Relaxed point defects in Au2Y (I4/mmm)

Each is one defect in a periodic cell, named by the atoms that it adds and removes. Nearby atoms may have rearranged, and its site needn't be the most stable one. Unless it was free, the lattice is the bulk crystal's, which may come from another functional.

One Y vacancy (Au32Y15), relaxed in r2SCAN:
47
Lattice="7.4543 7.4543 0 0 -7.4543 -9.014 -14.9086 14.9086 18.0281" pbc="T T T"
Au 0 -3.713 -5.997
Au 3.713 0 -5.997
Y -1.855 -1.855 -4.476
Y 1.855 1.855 -4.476
Y 5.599 1.855 -4.538
Au 3.727 3.727 -3.017
Au 0 0 -2.921
Au -1.806 1.806 -1.457
Au 1.806 1.806 -1.457
Au 1.856 5.598 -1.491
Au 5.648 5.648 -1.457
Y -3.68 0 0
Y 0 3.68 0
Y 3.727 3.727 0
Au -1.806 1.806 1.457
Au -5.598 1.856 1.491
Au -1.856 5.598 1.491
Au 1.856 5.598 1.491
Au -7.454 3.713 3.017
Au -3.727 3.727 3.017
Au -3.713 7.454 3.017
Au 0 7.454 3.03
Y -5.599 5.599 4.476
Y -1.855 9.309 4.538
Au -7.454 7.454 5.984
Au -3.741 7.454 5.997
Au -3.727 11.181 5.997
Au 0 11.195 5.997
Au -9.31 9.31 7.523
Au -5.598 9.31 7.523
Au -1.856 13.053 7.523
Au -5.648 13.103 7.557
Y -11.228 7.454 9.014
Y -7.454 7.454 9.014
Y -7.454 11.228 9.014
Y -3.727 11.181 9.014
Au -13.103 9.26 10.471
Au -9.31 9.31 10.505
Au -9.26 13.103 10.471
Au -5.648 13.103 10.471
Au -7.454 14.909 11.935
Au -11.181 11.181 12.031
Y -9.309 13.054 13.49
Y -5.599 16.764 13.49
Y -13.054 13.054 13.552
Au -11.168 14.909 15.011
Au -7.454 18.622 15.011

One Au vacancy (Au31Y16), relaxed in r2SCAN:
47
Lattice="7.4543 7.4543 0 0 -7.4543 -9.014 -14.9086 14.9086 18.0281" pbc="T T T"
Au 0 -3.769 -6.003
Au 3.769 0 -6.003
Y -1.863 -1.863 -4.504
Y 1.863 1.863 -4.504
Au 0 0 -2.989
Au 3.727 3.727 -3.03
Au -1.842 1.842 -1.476
Au 1.842 1.842 -1.476
Au 1.865 5.59 -1.496
Au 5.613 5.613 -1.476
Y -3.726 0 -0.001
Y 0 3.726 -0.001
Y 3.727 3.727 -0.02
Au -5.589 1.865 1.486
Au -1.893 1.893 1.492
Au -1.865 5.589 1.486
Au 1.865 5.589 1.486
Au -3.727 3.727 3.024
Au -7.454 3.769 3.011
Au -3.769 7.454 3.011
Au 0 7.454 3.026
Y -5.601 5.601 4.5
Y -1.863 9.318 4.51
Au -7.454 7.454 5.879
Au -3.732 7.454 5.991
Au -3.727 11.181 5.984
Au 0 11.186 5.991
Au -9.319 9.319 7.518
Au -5.59 9.319 7.518
Au -1.865 13.044 7.518
Au -5.613 13.067 7.538
Y -11.183 7.454 9.013
Y -7.454 7.454 9.012
Y -7.454 11.183 9.013
Y -3.727 11.181 8.994
Y -7.454 14.909 9.132
Au -13.016 9.347 10.506
Au -9.319 9.319 10.5
Au -9.347 13.016 10.506
Au -5.561 13.016 10.506
Au -11.181 11.181 12.038
Y -13.045 13.045 13.524
Y -9.307 13.056 13.514
Y -9.307 16.762 13.514
Y -5.601 16.762 13.514
Au -11.177 14.909 15.005
Au -7.454 18.631 15.005
